Relaxed point defects in LaBiSr4Te4 (I4/m)

Each is one defect in a periodic cell, named by the atoms that it adds and removes. Nearby atoms may have rearranged, and its site needn't be the most stable one. Unless it was free, the lattice is the bulk crystal's, which may come from another functional.

One Te vacancy (Bi6La6Sr24Te23), relaxed in r2SCAN+rVV10:
59
Lattice="0 -10.5472 0 10.5472 -10.5472 0 0 -21.0943 19.9122" pbc="T T T"
Te 9.52 -17.988 0
Sr 8.412 -14.791 0
Sr 4.203 -12.625 0
Te 7.413 -11.56 0
La 10.516 -10.567 0
Sr 6.296 -8.413 0
Sr 2.121 -6.348 0
Bi 5.248 -5.261 0
Te 1.014 -3.132 0
Sr 3.151 -9.51 3.241
Te 6.287 -18.944 3.307
Sr 9.51 -17.949 3.316
La 5.272 -15.815 3.32
Te 8.397 -14.803 3.316
Sr 1.039 -13.699 3.315
Te 4.254 -12.691 3.31
Sr 7.4 -11.584 3.319
Bi 0.01 -10.548 3.301
Te 2.152 -6.301 3.308
Sr 8.422 -25.33 6.637
Te 7.429 -22.111 6.633
Te 3.124 -20.075 6.601
Sr 6.306 -18.969 6.633
Te 9.527 -17.973 6.633
Sr 2.127 -16.863 6.633
Bi 5.273 -15.817 6.635
Te 1.021 -13.673 6.634
Sr 4.237 -12.668 6.633
La 0.008 -10.547 6.635
Sr 9.51 -28.495 9.956
La 5.273 -26.366 9.956
Te 8.398 -25.349 9.956
Te 4.257 -23.242 9.956
Sr 7.403 -22.13 9.956
Bi 0.005 -21.095 9.956
Sr 3.15 -20.057 9.956
Te 6.291 -18.944 9.956
Te 2.151 -16.842 9.956
Sr 1.04 -13.696 9.956
Sr 6.306 -29.516 13.279
Te 9.527 -28.52 13.279
Bi 5.273 -26.365 13.277
Sr 8.422 -25.33 13.276
Te 1.021 -24.22 13.278
Sr 4.237 -23.215 13.279
Te 7.429 -22.111 13.279
La 0.008 -21.094 13.278
Te 3.124 -20.075 13.312
Sr 2.127 -16.863 13.279
Te 8.397 -35.897 16.596
Sr 7.4 -32.679 16.593
Te 6.287 -29.491 16.605
Sr 9.51 -28.496 16.597
Te 2.152 -27.395 16.604
La 5.272 -26.363 16.592
Sr 1.039 -24.246 16.597
Te 4.254 -23.238 16.602
Bi 0.01 -21.095 16.612
Sr 3.151 -30.604 16.671
